Relaxed point defects in Mg2BiI (I-42d)

Each is one defect in a periodic cell, named by the atoms that it adds and removes. Nearby atoms may have rearranged, and its site needn't be the most stable one. Unless it was free, the lattice is the bulk crystal's, which may come from another functional.

One interstitial H atom (Bi12HI12Mg24, charge +1), loosely relaxed in r2SCAN+rVV10:
49
Lattice="3.2759 -9.8277 -6.8484 3.2759 9.8277 -6.8484 9.8277 -3.2759 6.8484" pbc="T T T"
Bi 6.56 -3.149 -10.199
Mg 4.952 -4.864 -8.753
Mg 5.216 2.329 -8.529
Mg 8.119 -1.689 -8.429
I 6.665 -6.524 -6.963
I 6.47 0.194 -7.006
I 13.007 -0.005 -6.875
Bi 3.327 -9.63 -6.764
Bi 9.77 -3.25 -6.823
Bi 9.829 3.191 -6.765
Bi 3.304 3.383 -6.839
H 4.476 -3.007 -6.206
Mg 4.782 -7.875 -5.189
Mg 8.261 1.552 -5.155
Mg 15.013 -4.839 -5.146
Mg 11.188 -1.621 -5.105
Mg 4.682 5.026 -5.076
Mg 8.661 -5.039 -5.047
Mg 4.136 -3.063 -4.336
Bi 3.545 -0.365 -3.696
Bi 3.444 -5.948 -3.574
I 13.317 -2.941 -3.464
I 6.489 -9.642 -3.404
Bi 9.813 0.061 -3.401
I 6.508 3.293 -3.436
Bi 10.181 -6.583 -3.263
I 6.838 -3.376 -3.255
Mg 11.577 -4.572 -1.883
Mg 4.964 1.241 -1.879
Mg 8.207 -7.85 -1.759
Mg 11.506 -11.64 -1.739
Mg 1.736 -1.107 -1.701
Mg 11.452 1.499 -1.709
Mg 8.137 5.189 -1.716
Mg 8.199 -1.293 -1.625
Mg 5.061 -4.94 -1.463
Bi 12.81 -6.683 -0.422
I 9.836 -3.243 0.012
I 9.877 3.39 -0.009
I 3.272 -3.146 0.074
Bi 6.525 0.097 0.082
Mg 11.296 -8.106 1.612
Mg 11.919 -1.848 1.583
Mg 7.881 -4.882 1.747
Mg 8.16 1.656 1.672
Mg 5.069 -1.517 1.793
I 9.993 -0.167 3.261
Bi 6.513 -3.192 3.448
I 9.77 -6.425 3.463

One interstitial H atom (Bi12HI12Mg24, charge -1), loosely relaxed in r2SCAN+rVV10:
49
Lattice="3.2759 -9.8277 -6.8484 3.2759 9.8277 -6.8484 9.8277 -3.2759 6.8484" pbc="T T T"
Bi 6.569 3.25 -10.259
Bi 6.584 -3.338 -10.205
I 9.812 -0.03 -10.233
Mg 8.209 -1.866 -8.504
Mg 4.945 1.804 -8.542
Mg 4.966 -4.664 -8.389
Bi 3.339 3.302 -6.877
I 6.539 -6.565 -6.791
Bi 9.859 -3.3 -6.797
Bi 3.266 -3.178 -6.809
I 6.581 -0.012 -6.798
I 13.112 -0.038 -6.806
Bi 3.317 9.66 -6.803
Mg 4.735 4.959 -5.18
Mg 4.669 -8.244 -5.138
Mg 14.936 -5.039 -5.093
Mg 11.242 -1.635 -5.059
Mg 8.455 1.667 -5.111
Mg 8.397 -4.906 -5.038
Mg 4.591 -1.512 -5.029
Bi 2.982 0.38 -3.75
Bi 9.945 -6.832 -3.727
I 6.51 -3.229 -3.517
I 13.114 -3.321 -3.426
Bi 9.845 0.041 -3.351
I 6.606 3.33 -3.438
Mg 11.427 -5.366 -1.887
Mg 4.71 1.525 -1.918
Mg 8.302 -7.948 -1.785
Mg 5.013 -5.074 -1.815
Mg 1.809 -1.243 -1.807
Mg 11.676 1.498 -1.845
Mg 8.269 5.133 -1.659
Mg 11.501 -11.76 -1.593
Mg 8.731 -0.928 -0.982
Bi 6.177 -0.144 -0.285
Bi 6.584 -6.586 -0.073
I 9.837 -3.476 -0.134
I 3.302 -3.291 -0.057
I 9.856 3.196 -0.032
H 9.538 -0.263 0.638
Mg 8.067 1.116 1.414
Mg 11.112 -1.18 1.452
Mg 11.737 -8.218 1.682
Mg 7.983 -4.937 1.668
Mg 5.105 -1.637 1.755
I 9.934 -6.458 3.346
Bi 6.613 -3.265 3.422
I 9.748 0.089 3.814

One interstitial H atom (Bi12HI12Mg24, atomic moments summing to 0.6 μB), relaxed in r2SCAN+rVV10:
49
Lattice="3.2759 -9.8277 -6.8484 3.2759 9.8277 -6.8484 9.8277 -3.2759 6.8484" pbc="T T T"
Bi 6.504 3.254 -10.265
Bi 6.565 -3.371 -10.202
I 9.713 -0.059 -10.21
Mg 8.193 -1.939 -8.478
Mg 4.946 1.738 -8.545
Mg 4.87 -4.584 -8.387
Bi 3.406 3.297 -6.88
I 6.44 -6.494 -6.818
Bi 9.897 -3.342 -6.792
I 13.036 -0.089 -6.755
I 6.603 -0.05 -6.81
Bi 3.322 9.703 -6.848
Mg 8.486 1.658 -5.152
Mg 4.768 4.978 -5.178
Mg 4.619 -8.208 -5.148
Mg 8.385 -4.989 -5.137
Mg 15.023 -4.991 -5.088
Mg 4.632 -1.585 -5.102
Mg 11.135 -1.689 -4.949
Bi 9.836 -7.062 -3.845
Bi 3.119 0.308 -3.724
I 6.523 -3.289 -3.547
I 6.649 3.372 -3.474
I 13.076 -3.374 -3.424
Bi 9.729 0.031 -3.282
Mg 11.377 -5.446 -2.051
Mg 4.719 1.684 -1.942
Mg 8.244 -8.105 -1.767
Mg 4.993 -5.123 -1.841
Mg 1.792 -1.248 -1.836
Mg 11.679 1.43 -1.845
Mg 8.303 5.168 -1.717
Mg 11.411 -11.764 -1.571
Mg 8.636 -0.817 -0.864
I 9.775 -3.411 -0.193
Bi 6.62 -6.576 -0.1
I 3.357 -3.21 -0.081
Bi 12.924 -6.43 0.016
I 9.955 3.246 -0.049
Bi 6.178 0.378 0.099
H 9.639 -0.225 0.679
Mg 11.247 -1.301 1.419
Mg 8.573 1.181 1.544
Mg 8.02 -4.932 1.649
Mg 11.65 -8.24 1.676
Mg 5.035 -1.58 1.769
Bi 6.616 -3.223 3.341
I 9.895 -6.467 3.36
I 9.871 -0.023 3.847
